Relaxed structures: NaGaGeO4

In NaGaGeO4, every Ge atom was replaced by Si or Sn. Each began in the structure of NaGaGeO4, and the atoms and the lattice relaxed within its symmetry.

NaGaGeO4 (I-4), relaxed in MS1 (VASP):
{"group": "I-4", "cell": {"a": 5.094, "c": 7.742}, "sites": [["Ga", "2d", 0, 0.5, 0.75], ["Ge", "2b", 0, 0, 0.5], ["Na", "2a", 0, 0, 0], ["O", "8g", 0.16, 0.2435, 0.6213]]}

NaGaGeO4 (I-4), relaxed in LDA (SIESTA):
{"group": "I-4", "cell": {"a": 5.1, "c": 7.254}, "sites": [["Ga", "2d", 0, 0.5, 0.75], ["Ge", "2b", 0, 0, 0.5], ["Na", "2a", 0, 0, 0], ["O", "8g", 0.1753, 0.2379, 0.6281]]}

NaGaSiO4 (I-4), relaxed in PBEsol (VASP):
{"group": "I-4", "cell": {"a": 4.98, "c": 7.673}, "sites": [["Ga", "2d", 0, 0.5, 0.75], ["Na", "2a", 0, 0, 0], ["O", "8g", 0.1478, 0.233, 0.6172], ["Si", "2b", 0, 0, 0.5]]}

NaGaSiO4 (I-4), relaxed in MS1 (VASP):
{"group": "I-4", "cell": {"a": 4.961, "c": 7.742}, "sites": [["Ga", "2d", 0, 0.5, 0.75], ["Na", "2a", 0, 0, 0], ["O", "8g", 0.1456, 0.2339, 0.6161], ["Si", "2b", 0, 0, 0.5]]}

NaGaSiO4 (I-4), relaxed in LDA (SIESTA):
{"group": "I-4", "cell": {"a": 4.936, "c": 7.333}, "sites": [["Ga", "2d", 0, 0.5, 0.75], ["Na", "2a", 0, 0, 0], ["O", "8g", 0.1607, 0.228, 0.6205], ["Si", "2b", 0, 0, 0.5]]}

NaGaSnO4 (I-4), relaxed in PBEsol (VASP):
{"group": "I-4", "cell": {"a": 5.328, "c": 7.895}, "sites": [["Ga", "2d", 0, 0.5, 0.75], ["Na", "2a", 0, 0, 0], ["O", "8g", 0.1751, 0.265, 0.6265], ["Sn", "2b", 0, 0, 0.5]]}

NaGaSnO4 (I-4), relaxed in MS1 (VASP):
{"group": "I-4", "cell": {"a": 5.329, "c": 7.96}, "sites": [["Ga", "2d", 0, 0.5, 0.75], ["Na", "2a", 0, 0, 0], ["O", "8g", 0.1742, 0.2672, 0.6257], ["Sn", "2b", 0, 0, 0.5]]}

NaGaSnO4 (I-4), relaxed in LDA (SIESTA):
{"group": "I-4", "cell": {"a": 5.306, "c": 7.456}, "sites": [["Ga", "2d", 0, 0.5, 0.75], ["Na", "2a", 0, 0, 0], ["O", "8g", 0.1887, 0.2614, 0.6318], ["Sn", "2b", 0, 0, 0.5]]}

NaGaSnO4 (I-4), held on the lattice of NaGaGeO4, relaxed in r2SCAN (VASP):
{"group": "I-4", "cell": {"a": 5.097, "c": 7.689}, "sites": [["Ga", "2d", 0, 0.5, 0.75], ["Na", "2a", 0, 0, 0], ["O", "8g", 0.1969, 0.259, 0.632], ["Sn", "2b", 0, 0, 0.5]]}

NaGaSnO4 (I-4), held on the lattice of NaGaGeO4, relaxed in PBEsol (VASP):
{"group": "I-4", "cell": {"a": 5.116, "c": 7.671}, "sites": [["Ga", "2d", 0, 0.5, 0.75], ["Na", "2a", 0, 0, 0], ["O", "8g", 0.1966, 0.2584, 0.6331], ["Sn", "2b", 0, 0, 0.5]]}

NaGaSnO4 (I-4), held on the lattice of NaGaGeO4, relaxed in MS1 (VASP):
{"group": "I-4", "cell": {"a": 5.094, "c": 7.739}, "sites": [["Ga", "2d", 0, 0.5, 0.75], ["Na", "2a", 0, 0, 0], ["O", "8g", 0.1971, 0.2608, 0.6322], ["Sn", "2b", 0, 0, 0.5]]}

NaGaSnO4 (I-4), held on the lattice of NaGaGeO4, relaxed in LDA (SIESTA):
{"group": "I-4", "cell": {"a": 5.1, "c": 7.253}, "sites": [["Ga", "2d", 0, 0.5, 0.75], ["Na", "2a", 0, 0, 0], ["O", "8g", 0.2085, 0.2533, 0.6404], ["Sn", "2b", 0, 0, 0.5]]}
